Relaxed surfaces of Y2Co17 (R-3m)

Miller indices refer to the conventional cell with roughly a = 8.3 Å, c = 12.2 Å. A slab's termination, or an adsorbate's site, needn't be the most stable one. Unless it was free, the lattice is the bulk crystal's, which may come from another functional.

A (10-11) slab (68 Co and 8 Y atoms, net moment 118 μB), relaxed in r2SCAN:
76
Lattice="6.2483 0 0 1.5612 12.3987 0 0 0 27.622" pbc="T T F"
Co 1.106 6.493 7.742
Y 5.091 4.534 8.511
Y 5.918 10.69 8.564
Co 4.815 1.355 8.737
Co 1.962 4.559 8.672
Co 5.55 7.595 8.678
Co 2.733 10.808 8.754
Co 2.305 0.484 8.999
Co 0.781 2.216 9.004
Co 3.121 6.709 8.97
Co 1.571 8.473 8.965
Co 3.065 2.697 9.698
Co 3.821 8.884 9.725
Co 0.03 0.023 10.111
Co 0.804 6.23 10.131
Co 3.872 0.693 10.722
Co 5.355 2.601 10.705
Co 1.169 3.763 10.71
Co 3.228 4.995 10.713
Co 4.66 6.895 10.738
Co 6.136 8.785 10.728
Co 4.035 11.186 10.718
Co 1.955 9.954 10.751
Co 1.527 1.351 11.319
Co 2.299 7.535 11.32
Co 5.537 4.883 11.641
Co 6.326 11.09 11.656
Co 5.457 0.902 12.479
Co 1.565 5.289 12.481
Co 6.224 7.092 12.488
Co 2.358 11.511 12.476
Co 6.589 3.051 12.833
Co 3.84 6.154 12.841
Co 7.364 9.234 12.847
Co 4.625 12.352 12.839
Y 3.44 3.039 12.867
Y 4.221 9.233 12.883
Co 1.174 1.044 13.805
Co 1.948 7.221 13.817
Y 6.711 11.431 14.739
Co 5.531 2.111 14.781
Co 2.782 5.213 14.789
Y 5.931 5.226 14.755
Co 6.306 8.312 14.783
Co 3.568 11.43 14.775
Co 3.147 1.173 15.134
Co 1.557 2.976 15.141
Co 3.914 7.363 15.143
Co 2.326 9.153 15.146
Co 3.834 3.382 15.981
Co 4.606 9.574 15.966
Co 0.823 0.73 16.302
Co 1.595 6.914 16.303
Co 4.711 1.37 16.884
Co 6.143 3.27 16.909
Co 1.953 4.502 16.912
Co 4.016 5.664 16.917
Co 5.499 7.572 16.9
Co 6.897 9.478 16.904
Co 2.729 10.71 16.871
Co 4.796 11.878 16.894
Co 2.318 2.034 17.491
Co 3.093 8.242 17.511
Co 6.306 5.568 17.924
Co 7.111 11.78 17.897
Co 2.342 6.049 18.618
Co 7.065 7.781 18.623
Co 6.25 1.556 18.652
Co 3.113 12.191 18.657
Co 3.821 0.67 18.944
Co 4.556 6.909 18.885
Co 1.951 9.856 18.868
Co 1.16 3.706 18.95
Y 4.28 3.731 19.111
Y 5.014 9.974 19.058
Co 2.016 1.772 19.88

A (10-11) slab with S added as an adsorbate (68 Co, 1 S and 8 Y atoms, net moment 117.7 μB), relaxed in r2SCAN with the first 39 atoms held:
77
Lattice="6.2483 0 0 1.5612 12.3987 0 0 0 27.622" pbc="T T F"
Co 1.106 6.493 6.492
Y 5.091 4.534 7.261
Y 5.918 10.69 7.314
Co 1.962 4.559 7.422
Co 5.55 7.595 7.428
Co 4.815 1.355 7.487
Co 2.733 10.808 7.504
Co 2.305 0.484 7.749
Co 3.121 6.709 7.72
Co 1.571 8.473 7.715
Co 0.781 2.216 7.754
Co 3.065 2.697 8.448
Co 3.821 8.884 8.475
Co 0.03 0.023 8.861
Co 0.804 6.23 8.881
Co 3.872 0.693 9.472
Co 5.355 2.601 9.455
Co 1.169 3.763 9.46
Co 3.228 4.995 9.463
Co 4.66 6.895 9.488
Co 6.136 8.785 9.478
Co 1.955 9.954 9.501
Co 4.035 11.186 9.468
Co 1.527 1.351 10.069
Co 2.299 7.535 10.07
Co 5.537 4.883 10.391
Co 6.326 11.09 10.406
Co 5.457 0.902 11.229
Co 1.565 5.289 11.231
Co 6.224 7.092 11.238
Co 2.358 11.511 11.226
Y 3.44 3.039 11.617
Co 6.589 3.051 11.583
Co 3.84 6.154 11.591
Y 4.221 9.233 11.633
Co 7.364 9.234 11.597
Co 4.625 12.352 11.589
Co 1.174 1.044 12.555
Co 1.948 7.221 12.567
Co 5.534 2.106 13.532
Co 2.78 5.213 13.537
Y 5.93 5.222 13.503
Co 6.311 8.31 13.536
Co 3.565 11.427 13.522
Y 6.712 11.434 13.484
Co 3.141 1.169 13.886
Co 1.55 2.967 13.895
Co 3.918 7.36 13.886
Co 2.328 9.149 13.896
Co 3.827 3.379 14.723
Co 4.612 9.584 14.721
Co 0.847 0.726 15.054
Co 1.602 6.915 15.052
Co 4.706 1.374 15.629
Co 5.49 7.576 15.648
Co 6.896 9.477 15.648
Co 2.741 10.704 15.619
Co 6.134 3.281 15.655
Co 1.952 4.495 15.661
Co 4.014 5.662 15.665
Co 4.794 11.881 15.652
Co 2.334 2.037 16.249
Co 3.1 8.24 16.254
Co 7.118 11.78 16.594
Co 6.299 5.567 16.661
Co 6.263 1.573 17.36
Co 2.341 6.046 17.362
Co 7.058 7.766 17.359
Co 3.073 12.152 17.443
Co 4.552 6.913 17.635
Co 1.935 9.828 17.599
Co 1.15 3.72 17.705
Co 3.945 0.699 17.778
Y 4.256 3.713 17.847
Y 5.027 10.02 17.889
Co 1.991 1.78 18.633
S 4.282 12.169 19.426

A (10-11) slab with S added as an adsorbate (68 Co, 1 S and 8 Y atoms, net moment 117.3 μB), relaxed in r2SCAN with the first 39 atoms held:
77
Lattice="6.2483 0 0 1.5612 12.3987 0 0 0 27.622" pbc="T T F"
Co 1.106 6.493 6.492
Y 5.091 4.534 7.261
Y 5.918 10.69 7.314
Co 1.962 4.559 7.422
Co 5.55 7.595 7.428
Co 4.815 1.355 7.487
Co 2.733 10.808 7.504
Co 2.305 0.484 7.749
Co 3.121 6.709 7.72
Co 1.571 8.473 7.715
Co 0.781 2.216 7.754
Co 3.065 2.697 8.448
Co 3.821 8.884 8.475
Co 0.03 0.023 8.861
Co 0.804 6.23 8.881
Co 3.872 0.693 9.472
Co 5.355 2.601 9.455
Co 1.169 3.763 9.46
Co 3.228 4.995 9.463
Co 4.66 6.895 9.488
Co 6.136 8.785 9.478
Co 1.955 9.954 9.501
Co 4.035 11.186 9.468
Co 1.527 1.351 10.069
Co 2.299 7.535 10.07
Co 5.537 4.883 10.391
Co 6.326 11.09 10.406
Co 5.457 0.902 11.229
Co 1.565 5.289 11.231
Co 6.224 7.092 11.238
Co 2.358 11.511 11.226
Y 3.44 3.039 11.617
Co 6.589 3.051 11.583
Co 3.84 6.154 11.591
Y 4.221 9.233 11.633
Co 7.364 9.234 11.597
Co 4.625 12.352 11.589
Co 1.174 1.044 12.555
Co 1.948 7.221 12.567
Co 5.529 2.105 13.529
Co 2.77 5.212 13.537
Y 5.928 5.22 13.506
Co 6.306 8.299 13.538
Co 3.561 11.432 13.533
Y 6.706 11.43 13.493
Co 3.148 1.172 13.875
Co 1.563 2.976 13.883
Co 3.916 7.36 13.875
Co 2.317 9.159 13.878
Co 3.844 3.388 14.725
Co 4.608 9.579 14.714
Co 0.821 0.741 15.044
Co 1.571 6.887 15.04
Co 4.699 1.379 15.631
Co 2.721 10.698 15.626
Co 4.779 11.891 15.64
Co 6.166 3.24 15.653
Co 1.965 4.486 15.666
Co 3.986 5.696 15.671
Co 5.481 7.574 15.661
Co 6.907 9.458 15.657
Co 2.323 2.033 16.235
Co 3.112 8.27 16.156
Co 6.304 5.562 16.627
Co 7.097 11.775 16.637
Co 6.24 1.555 17.397
Co 2.332 6.014 17.386
Co 7.022 7.769 17.413
Co 3.106 12.201 17.397
Co 3.814 0.656 17.691
Co 1.157 3.715 17.707
Co 4.64 6.837 17.7
Co 1.848 9.941 17.675
Y 4.295 3.736 17.843
Y 4.932 9.92 17.806
Co 2.01 1.782 18.614
S 2.878 8.063 18.553
